Relaxed crystal structures

Y6Ga2O (P21/c), relaxed in r2SCAN:
{"group": "P2_1/c", "cell": {"a": 6.362, "b": 7.455, "c": 11.31, "beta": 123.22}, "sites": [["Y", "4e", 0.1284, 0.0305, 0.2472], ["Y", "4e", 0.215, 0.6931, 0.0547], ["Y", "4e", 0.3745, 0.169, 0.0537], ["Ga", "4e", 0.3051, 0.1091, 0.7494], ["O", "2a", 0, 0, 0]]}

Ga4OSe4 (Amm2), relaxed in r2SCAN:
{"group": "Amm2", "cell": {"a": 17.559, "b": 3.796, "c": 6.522}, "sites": [["Ga", "4c", 0.0981, 0, 0], ["Se", "4c", 0.1607, 0, 0.3315], ["O", "2a", 0, 0, 0.946], ["Ga", "4c", 0.4305, 0, 0.327], ["Se", "4c", 0.3651, 0, 0.6611]]}

Ga4OSe5 (P1), relaxed in r2SCAN:
{"group": "P1", "cell": {"a": 6.572, "b": 6.786, "c": 6.625, "alpha": 97.78, "beta": 99.46, "gamma": 121.28}, "sites": [["Ga", "1a", 0.617, 0.433, 0], ["Ga", "1a", 0.1942, 0.7148, -0.011], ["Ga", "1a", 0.4269, 0.5958, 0.5037], ["Ga", "1a", 0.7201, 0.217, 0.4993], ["Se", "1a", 0.2846, 0.4368, 0.1189], ["O", "1a", 0.9338, 0.6789, 0.0724], ["Se", "1a", 0.6019, 0.0946, 0.1139], ["Se", "1a", 0.4126, 0.2634, 0.619], ["Se", "1a", 0.7995, 0.9637, 0.6528], ["Se", "1a", 0.0938, 0.6209, 0.5983]]}

Hf7GaO (P3m1), relaxed in r2SCAN:
{"group": "P3m1", "cell": {"a": 6.305, "c": 5.021}, "sites": [["O", "1a", 0, 0, 0], ["Ga", "1b", "1/3", "2/3", 0.2432], ["Hf", "3d", 0.8306, 0.1694, 0.256], ["Hf", "1c", "2/3", "1/3", 0.7486], ["Hf", "3d", 0.1709, 0.8291, 0.739]]}

Ga4OSe4 (P2/m), relaxed in r2SCAN:
{"group": "P2/m", "cell": {"a": 9.716, "b": 3.779, "c": 12.37, "beta": 93.87}, "sites": [["Ga", "2m", 0.1453, 0, 0.9217], ["Ga", "2m", 0.3515, 0, 0.4111], ["Ga", "2n", 0.0765, 0.5, 0.2651], ["Ga", "2n", 0.2751, 0.5, 0.158], ["O", "1a", 0, 0, 0], ["O", "1g", 0.5, 0, 0.5], ["Se", "2m", 0.086, 0, 0.728], ["Se", "2m", 0.423, 0, 0.224], ["Se", "2n", 0.2, 0.5, 0.4471], ["Se", "2n", 0.2995, 0.5, 0.9621]]}

Ga4OSe4 (P-3m1), relaxed in r2SCAN:
{"group": "P-3m1", "cell": {"a": 3.79, "c": 17.583}, "sites": [["O", "1a", 0, 0, 0], ["Ga", "2c", 0, 0, 0.0995], ["Se", "2d", "1/3", "2/3", 0.1615], ["Ga", "2c", 0, 0, 0.4309], ["Se", "2d", "1/3", "2/3", 0.6342]]}

Ga4OSe4 (Cm), relaxed in r2SCAN:
{"group": "Cm", "cell": {"a": 6.531, "b": 3.801, "c": 17.516, "beta": 90.03}, "sites": [["O", "2a", 0.946, 0, 0], ["Ga", "2a", -0.0003, 0, 0.0984], ["Ga", "2a", -0.0007, 0, 0.9016], ["Se", "2a", 0.3314, 0, 0.161], ["Se", "2a", 0.3308, 0, 0.839], ["Ga", "2a", 0.3273, 0, 0.4302], ["Ga", "2a", 0.326, 0, 0.569], ["Se", "2a", 0.6613, 0, 0.3648], ["Se", "2a", 0.992, 0, 0.6344]]}

Ga13O6Se9 (C2), relaxed in r2SCAN:
{"group": "C2", "cell": {"a": 11.457, "b": 6.246, "c": 31.757, "beta": 88.42}, "sites": [["Ga", "4c", 0.3706, 0.0504, 0.0552], ["Ga", "4c", 0.371, 0.5504, 0.0543], ["Ga", "4c", 0.1222, 0.3011, 0.037], ["Ga", "4c", 0.1222, 0.7996, 0.037], ["O", "4c", -0.0229, -0.1997, 0.0635], ["O", "4c", -0.0229, 0.3004, 0.0635], ["O", "4c", 0.2631, -0.2003, 0.0635], ["O", "4c", 0.2632, 0.3009, 0.0635], ["O", "4c", 0.1245, 0.0503, 1.0055], ["O", "4c", 0.1247, 0.5503, 1.005], ["Se", "4c", 0.0262, 0.0468, 0.1604], ["Se", "4c", 0.3594, 0.0465, 0.1603], ["Se", "4c", 0.6924, 0.0467, 0.1603], ["Ga", "4c", 0.0235, 0.3854, 0.1974], ["Ga", "4c", 0.3564, 0.3865, 0.1973], ["Ga", "4c", 0.6895, 0.3852, 0.1973], ["Ga", "4c", 0.017, 0.3964, 0.2739], ["Ga", "4c", 0.3506, 0.3958, 0.2739], ["Ga", "4c", 0.6843, 0.3965, 0.2739], ["Se", "4c", 0.0146, 0.7359, 0.311], ["Se", "4c", 0.3478, 0.7353, 0.311], ["Se", "4c", 0.681, 0.7357, 0.311], ["Se", "4c", 0.0058, 0.3796, 0.4245], ["Se", "4c", 0.3391, 0.3796, 0.4245], ["Se", "4c", 0.6725, 0.3796, 0.4245], ["Ga", "4c", 0.0029, 0.04, 0.4616], ["Ga", "4c", 0.3363, 0.04, 0.4616], ["Ga", "4c", 0.6696, 0.04, 0.4616]]}

Ga4OSe5 (P3m1), relaxed in r2SCAN:
{"group": "P3m1", "cell": {"a": 3.795, "c": 19.065}, "sites": [["O", "1a", 0, 0, 0], ["Ga", "1a", 0, 0, 0.0914], ["Ga", "1a", 0, 0, 0.908], ["Se", "1b", "1/3", "2/3", 0.1488], ["Se", "1b", "1/3", "2/3", 0.8513], ["Se", "1c", "2/3", "1/3", 0.3359], ["Ga", "1a", 0, 0, 0.3945], ["Se", "1a", 0, 0, 0.5168], ["Ga", "1b", "1/3", "2/3", 0.6003], ["Se", "1c", "2/3", "1/3", 0.6651]]}

Ga4OSe4 (R-3m), relaxed in r2SCAN:
{"group": "R-3m", "cell": {"a": 3.79, "c": 52.684}, "sites": [["O", "3a", 0, 0, 0], ["Ga", "6c", 0, 0, 0.0332], ["Se", "6c", 0, 0, 0.3872], ["Ga", "6c", 0, 0, 0.4769], ["Se", "6c", 0, 0, 0.1219]]}

Ga22O5Se23 (Cm), relaxed in r2SCAN:
{"group": "Cm", "cell": {"a": 6.555, "b": 3.791, "c": 97.485, "beta": 89.89}, "sites": [["Se", "2a", 0.6667, 0, 0], ["Ga", "2a", -0.0001, 0, 0.0115], ["Se", "2a", -0.0021, 0, 0.0354], ["Ga", "2a", 0.3298, 0, 0.0519], ["Se", "2a", 0.6629, 0, 0.0645], ["Se", "2a", 0.3282, 0, 0.1007], ["Ga", "2a", 0.6614, 0, 0.1124], ["Ga", "2a", 0.6609, 0, 0.1374], ["Se", "2a", -0.006, 0, 0.1491], ["Se", "2a", 0.6571, 0, 0.1859], ["Ga", "2a", 0.9878, 0, 0.1971], ["O", "2a", 0.0431, 0, 0.2148], ["Ga", "2a", -0.0063, 0, 0.2325], ["Se", "2a", 0.3292, 0, 0.2437], ["Se", "2a", -0.0041, 0, 0.2805], ["Ga", "2a", 0.3291, 0, 0.2922], ["Ga", "2a", 0.3286, 0, 0.3172], ["Se", "2a", 0.6617, 0, 0.3289], ["Se", "2a", 0.3247, 0, 0.3657], ["Ga", "2a", 0.6553, 0, 0.3769], ["O", "2a", 0.7107, 0, 0.3946], ["Ga", "2a", 0.6612, 0, 0.4123], ["Se", "2a", -0.0032, 0, 0.4235], ["Se", "2a", 0.6635, 0, 0.4603], ["Ga", "2a", -0.0034, 0, 0.472], ["Ga", "2a", -0.0039, 0, 0.497], ["Se", "2a", 0.3293, 0, 0.5087], ["Se", "2a", 0.9923, 0, 0.5455], ["Ga", "2a", 0.3229, 0, 0.5567], ["O", "2a", 0.3783, 0, 0.5744], ["Ga", "2a", 0.3288, 0, 0.5921], ["Se", "2a", 0.6644, 0, 0.6033], ["Se", "2a", 0.3312, 0, 0.6401], ["Ga", "2a", 0.6643, 0, 0.6518], ["Ga", "2a", 0.6638, 0, 0.6768], ["Se", "2a", -0.003, 0, 0.6885], ["Se", "2a", 0.6601, 0, 0.7253], ["Ga", "2a", 0.9907, 0, 0.7365], ["O", "2a", 0.0461, 0, 0.7542], ["Ga", "2a", -0.0034, 0, 0.7719], ["Se", "2a", 0.3322, 0, 0.7831], ["Se", "2a", -0.001, 0, 0.8199], ["Ga", "2a", 0.3321, 0, 0.8316], ["Ga", "2a", 0.3316, 0, 0.8566], ["Se", "2a", 0.6648, 0, 0.8683], ["Se", "2a", 0.3279, 0, 0.9051], ["Ga", "2a", 0.6586, 0, 0.9163], ["O", "2a", 0.714, 0, 0.934], ["Ga", "2a", 0.6646, 0, 0.9517], ["Se", "2a", 0.0001, 0, 0.9629]]}
